Relaxed structures from a DFT study of interstitial C in Al2O3 (R-3c)

They can include metastable forms and reference structures, such as a clean host or a free molecule. Learned potentials proposed many of the starting structures, and made any amorphous part.

A periodic cell (Al76CO114, charge -1, net moment 1 μB), relaxed in HSE06:
191
Lattice="4.7596 10.9917 -4.3321 7.1393 -9.6178 -4.3321 -11.8989 -1.374 -4.3321" pbc="T T T"
Al -0.004 -0.007 -11.083
Al 0.007 -2.755 -10.61
Al -2.377 1.376 -10.591
Al 2.373 1.372 -10.588
O -3.114 -5.381 -9.757
O -0.918 -4.13 -9.766
O -3.096 -2.864 -9.763
O 1.655 -2.862 -9.759
O -0.715 -1.274 -9.777
O 1.463 -0.006 -9.754
O -0.725 1.254 -9.752
O 4.03 -1.259 -9.749
O -3.295 0.003 -9.745
O 6.189 0.016 -9.718
O 4.015 1.264 -9.736
O 1.643 2.847 -9.74
O -3.11 2.861 -9.749
O -0.926 4.114 -9.741
O -3.115 5.378 -9.745
Al -4.761 -5.494 -8.905
Al 0.005 -5.489 -8.912
Al -2.362 -1.376 -8.942
Al 2.393 -1.382 -8.91
Al 7.143 -1.362 -8.913
Al -4.767 2.749 -8.901
Al -0.005 2.737 -8.898
Al 4.747 2.745 -8.889
Al -2.391 6.864 -8.905
Al 9.522 0.002 -8.473
Al -4.763 -8.242 -8.419
Al -2.382 -4.146 -8.443
Al 2.397 -4.123 -8.432
Al -4.738 -0.004 -8.396
Al 0.031 -0.016 -8.439
Al 4.762 0.004 -8.414
Al -2.384 4.113 -8.416
Al 2.371 4.111 -8.418
Al -4.76 8.243 -8.429
O -3.839 -9.621 -7.58
O -6.411 -8.353 -7.569
O -1.677 -8.35 -7.575
O -4.037 -6.764 -7.577
O 0.713 -6.747 -7.564
O -6.222 -5.502 -7.579
O -1.463 -5.501 -7.579
O 3.305 -5.473 -7.555
O -4.041 -4.256 -7.608
O 0.751 -4.254 -7.598
O 5.5 -4.219 -7.584
O -1.589 -2.693 -7.624
O -6.407 -2.639 -7.584
O 3.133 -2.637 -7.591
O 7.871 -2.631 -7.587
O -3.805 -1.418 -7.606
O 0.971 -1.392 -7.617
O 5.688 -1.37 -7.576
O 10.443 -1.373 -7.598
O -1.597 -0.17 -7.618
O -6.399 -0.112 -7.565
O 3.121 -0.109 -7.574
O 7.872 -0.107 -7.584
O -4.047 1.526 -7.616
O 0.735 1.476 -7.583
O 5.483 1.488 -7.566
O 10.247 1.486 -7.586
O -1.456 2.732 -7.583
O 3.299 2.747 -7.572
O 8.061 2.748 -7.569
O -6.231 2.76 -7.583
O -4.036 4.023 -7.588
O 0.724 4.003 -7.576
O 5.48 4.014 -7.569
O -6.411 5.611 -7.592
O -1.655 5.6 -7.575
O 3.103 5.607 -7.586
O -3.843 6.868 -7.586
O 0.919 6.866 -7.585
O -6.406 8.131 -7.591
O -1.67 8.124 -7.576
O -4.037 9.73 -7.58
Al 0.092 -2.783 -6.761
Al 9.524 -2.741 -6.755
Al -2.368 1.328 -6.764
Al -7.142 -6.872 -6.729
Al -2.395 -6.87 -6.73
Al 2.37 -6.845 -6.707
Al -4.756 -2.765 -6.739
Al 4.772 -2.745 -6.736
Al -7.145 1.388 -6.734
Al 2.38 1.369 -6.73
Al 7.14 1.374 -6.727
Al -4.76 5.495 -6.743
Al 0.001 5.496 -6.739
Al 4.753 5.502 -6.74
Al -2.39 9.619 -6.729
Al -4.767 -5.502 -6.255
Al -0.007 -5.515 -6.255
Al -2.254 -1.54 -6.349
Al -7.151 -1.381 -6.254
Al 2.4 -1.375 -6.255
Al 7.146 -1.37 -6.264
Al -9.53 2.755 -6.264
Al -2.378 6.877 -6.264
Al 2.374 6.895 -6.269
Al 7.137 6.869 -6.256
Al 2.373 -9.602 -6.218
Al 4.767 -5.493 -6.249
Al -4.746 2.745 -6.243
Al -0.004 2.741 -6.247
Al 4.762 2.75 -6.247
O -3.328 -2.902 -5.501
O -0.517 -1.568 -5.505
O 4.031 -9.721 -5.405
O 1.633 -8.127 -5.374
O 6.425 -8.108 -5.383
O -0.932 -6.881 -5.409
O 3.841 -6.851 -5.383
O -3.116 -5.64 -5.413
O 1.648 -5.616 -5.404
O 6.417 -5.598 -5.411
O -5.518 -4.037 -5.416
O -0.709 -4.041 -5.419
O 4.056 -4.011 -5.405
O -8.076 -2.754 -5.416
O 1.542 -2.8 -5.436
O 6.224 -2.744 -5.418
O -10.249 -1.487 -5.413
O -5.534 -1.527 -5.393
O 4.046 -1.482 -5.413
O -7.889 0.114 -5.417
O 1.667 0.113 -5.413
O 6.421 0.112 -5.409
C -3.296 0.222 -5.447
O -10.44 1.382 -5.411
O -5.777 1.441 -5.397
O -0.9 1.38 -5.401
O 3.846 1.377 -5.404
O 1.657 2.64 -5.418
O 6.409 2.634 -5.414
O -7.908 2.661 -5.406
O -3.115 2.737 -5.395
O -5.487 4.241 -5.419
O -0.718 4.244 -5.413
O 4.027 4.238 -5.417
O -3.3 5.519 -5.413
O 1.461 5.504 -5.42
O 6.212 5.498 -5.417
O -0.728 6.766 -5.417
O 4.028 6.763 -5.43
O 1.647 8.361 -5.424
O 6.408 8.354 -5.421
O 3.841 9.617 -5.421
O -2.561 -0.767 -4.842
Al 4.762 -8.24 -4.569
Al -2.378 -4.149 -4.587
Al 2.409 -4.142 -4.568
Al -9.53 -0.001 -4.574
Al -0.015 -0.011 -4.578
Al 4.772 0.003 -4.566
Al 2.38 4.126 -4.578
Al -2.369 4.162 -4.567
Al 4.753 8.251 -4.59
Al -4.924 0.034 -4.523
Al 2.374 -6.879 -4.074
Al -4.77 -2.75 -4.098
Al 0.029 -2.759 -4.124
Al 4.766 -2.747 -4.089
Al -7.193 1.415 -4.088
Al -2.424 1.45 -4.062
Al 2.383 1.374 -4.088
Al 0.01 5.505 -4.096
Al 4.757 5.5 -4.096
O 0.929 -4.125 -3.252
O -1.652 -2.848 -3.287
O 0.734 -1.267 -3.258
O 3.111 2.868 -3.251
O 0.924 4.128 -3.251
O 3.104 5.391 -3.261
O 3.107 -5.387 -3.241
O 3.118 -2.864 -3.243
O -6.284 0.037 -3.231
O 3.31 -0.004 -3.247
O 0.762 1.276 -3.236
O -1.645 2.894 -3.231
O -4.162 -1.283 -3.148
O -1.394 0.113 -3.137
O -4.055 1.301 -3.139
Al -2.409 -1.321 -2.536
Al 2.374 -1.377 -2.413
Al 0.009 2.746 -2.403
Al -0.001 0.012 -1.908
